Relaxed structures from a DFT study of interstitial Li at the coherent twin boundary on (111) in InAs (F-43m)

They can include metastable forms and reference structures, such as a clean host or a free molecule. Learned potentials proposed many of the starting structures, and made any amorphous part.

A guest at one site (As120In120Li, charge +1), relaxed in r2SCAN:
241
Lattice="12.9594 -7.4821 0 0 14.9643 0 0 0 35.287" pbc="T T T"
As 6.48 -3.736 2.627
As 10.801 -3.736 2.631
As 0 0.005 2.631
As 4.321 0.005 2.631
As 8.64 0.006 2.627
As 2.16 3.747 2.631
As 6.479 3.746 2.631
As 10.8 3.746 2.627
As 0 7.488 2.627
As 4.321 7.488 2.627
As 8.64 7.488 2.627
As 2.161 11.23 2.631
In 8.64 -4.982 3.501
In 2.161 -1.24 3.505
In 6.482 -1.243 3.499
In 10.8 -1.24 3.501
In 0.002 2.499 3.504
In 4.32 2.499 3.504
In 8.641 2.5 3.501
In 2.161 6.243 3.499
In 6.481 6.242 3.501
In 10.799 6.24 3.499
In 0.001 9.981 3.501
In 4.321 9.981 3.501
As 8.638 -4.981 6.15
As 6.484 -1.243 6.148
As 10.798 -1.239 6.15
As 8.643 2.501 6.15
As 2.161 6.245 6.148
As 6.483 6.243 6.15
As 10.797 6.239 6.148
As 12.955 -4.979 6.159
As 2.161 -1.246 6.16
As 4.326 2.503 6.159
As 0.001 9.98 6.15
As 4.321 9.98 6.15
In 10.793 -6.233 7.026
In 4.328 -2.492 7.026
In 8.643 -2.489 7.033
In 6.488 1.249 7.026
In 2.161 1.254 7.006
In 10.801 1.254 7.033
In 0.001 5.003 7.026
In 4.321 5.003 7.025
In 8.639 4.993 7.033
In 12.954 4.99 7.026
In 2.161 8.737 7.033
In 6.481 8.736 7.033
As 4.337 -2.501 9.686
As 8.639 -2.487 9.693
As 12.956 -2.465 9.686
As 6.501 1.245 9.686
As 2.16 1.255 9.704
As 10.8 1.254 9.693
As 4.324 5.017 9.685
As 8.641 4.995 9.693
As 12.943 4.981 9.686
As 2.16 8.734 9.693
As 6.48 8.736 9.693
As 10.779 8.727 9.686
In 12.905 -4.951 10.535
In 4.374 2.532 10.535
In 2.16 13.664 10.536
In 8.63 -4.976 10.576
In 6.483 -1.243 10.579
In 10.79 -1.234 10.576
In 8.649 2.506 10.576
In 2.16 6.244 10.578
In 6.49 6.248 10.576
In 10.797 6.239 10.579
In 0 9.971 10.576
In 4.32 9.971 10.576
Li 2.161 1.258 12.34
As 8.645 -4.99 13.221
As 6.502 -1.253 13.222
As 2.161 -1.233 13.222
As 10.81 -1.236 13.221
As 0.006 2.499 13.223
As 4.315 2.499 13.223
As 8.636 2.492 13.221
As 12.953 2.51 13.221
As 6.47 6.246 13.221
As 10.778 6.23 13.222
As 2.16 6.268 13.222
As 4.327 9.992 13.221
In 6.49 -3.741 14.122
In 10.777 -3.718 14.125
In 8.65 0.004 14.122
In 10.79 3.741 14.122
In 6.503 3.764 14.125
In -0.001 7.502 14.122
In 4.322 7.502 14.122
In 8.63 7.486 14.121
In 2.16 11.204 14.124
In 4.372 -0.023 14.155
In 2.16 3.81 14.156
In 12.908 7.46 14.155
As 12.956 -7.479 16.78
As 6.485 -3.738 16.76
As 10.806 -3.739 16.76
As 4.324 0.003 16.78
As 8.644 0.003 16.76
As 6.473 3.743 16.76
As 10.795 3.744 16.76
As 2.16 3.751 16.781
As 0 7.493 16.76
As 4.32 7.493 16.76
As 8.636 7.485 16.76
As 2.16 11.237 16.76
In 8.642 -2.491 17.646
In 8.637 4.992 17.646
In 2.16 8.738 17.645
In 4.327 -2.497 17.653
In 12.955 -2.478 17.653
In 2.16 1.252 17.65
In 6.49 1.251 17.653
In 10.799 1.252 17.651
In 4.324 5.004 17.653
In 12.952 4.985 17.653
In 6.48 8.734 17.651
In 10.789 8.733 17.652
As 10.798 -6.23 20.289
As 4.321 -2.49 20.29
As 8.642 -2.49 20.285
As 2.16 1.252 20.287
As 6.481 1.252 20.29
As 10.799 1.252 20.289
As -0.001 4.995 20.29
As 4.32 4.995 20.29
As 8.637 4.992 20.285
As 2.16 8.737 20.284
As 6.48 8.734 20.289
As -0.001 12.474 20.29
In 8.638 -4.983 21.172
In 2.159 -1.243 21.17
In 6.482 -1.243 21.169
In 10.798 -1.241 21.173
In -0.001 2.5 21.17
In 4.32 2.5 21.17
In 8.641 2.499 21.172
In 2.159 6.243 21.169
In 6.48 6.241 21.173
In 10.797 6.239 21.169
In -0.001 9.98 21.172
In 4.32 9.98 21.172
As 8.639 -4.984 23.811
As 2.16 -1.243 23.809
As 6.48 -1.243 23.808
As 10.799 -1.243 23.811
As 0 2.498 23.809
As 4.319 2.498 23.809
As 8.639 2.498 23.811
As 2.16 6.24 23.808
As 6.479 6.239 23.811
As 10.799 6.239 23.808
As 0 9.98 23.811
As 4.319 9.98 23.811
In 6.479 -3.737 24.697
In 10.799 -3.737 24.696
In -0.001 0.004 24.695
In 4.319 0.004 24.695
In 8.639 0.004 24.697
In 2.159 3.746 24.695
In 6.479 3.745 24.696
In 10.799 3.745 24.697
In -0.001 7.486 24.697
In 4.319 7.486 24.697
In 8.639 7.486 24.697
In 2.159 11.227 24.696
As 6.48 -3.736 27.347
As 10.8 -3.737 27.347
As 0 0.005 27.346
As 4.32 0.005 27.346
As 8.639 0.005 27.347
As 2.16 3.746 27.346
As 6.479 3.746 27.347
As 10.799 3.746 27.347
As 0 7.487 27.347
As 4.32 7.487 27.347
As 8.64 7.487 27.347
As 2.16 11.228 27.347
In 8.64 -4.983 28.225
In 2.16 -1.242 28.225
In 6.48 -1.242 28.226
In 10.8 -1.242 28.225
In 0.001 2.499 28.225
In 4.32 2.499 28.225
In 8.64 2.499 28.225
In 2.16 6.24 28.226
In 6.48 6.24 28.225
In 10.8 6.24 28.226
In 0 9.981 28.225
In 4.32 9.981 28.225
As 8.64 -4.984 30.869
As 2.16 -1.242 30.868
As 6.48 -1.243 30.869
As 10.8 -1.243 30.869
As 0 2.498 30.868
As 4.319 2.498 30.868
As 8.639 2.498 30.869
As 2.16 6.24 30.869
As 6.479 6.239 30.869
As 10.799 6.24 30.869
As 0 9.981 30.869
As 4.32 9.981 30.869
In 10.8 -6.23 31.745
In 4.32 -2.489 31.746
In 8.64 -2.49 31.746
In 2.16 1.252 31.745
In 6.479 1.252 31.745
In 10.8 1.252 31.744
In 0.001 4.992 31.745
In 4.32 4.992 31.746
In 8.639 4.993 31.746
In 2.16 8.735 31.746
In 6.48 8.734 31.744
In 0.001 12.475 31.746
As 10.8 -6.23 34.392
As 4.32 -2.489 34.392
As 8.641 -2.49 34.392
As 2.16 1.252 34.392
As 6.479 1.252 34.392
As 10.8 1.252 34.39
As 0.001 4.993 34.392
As 4.32 4.993 34.392
As 8.639 4.992 34.392
As 2.16 8.736 34.392
As 6.48 8.734 34.39
As 0 12.476 34.392
In 6.481 -3.736 35.266
In 10.801 -3.736 35.268
In 0.001 0.005 35.268
In 4.32 0.005 35.268
In 8.64 0.005 35.265
In 2.161 3.746 35.268
In 6.479 3.746 35.268
In 10.8 3.746 35.265
In 0.001 7.488 35.266
In 4.32 7.488 35.266
In 8.64 7.487 35.265
In 2.161 11.23 35.269
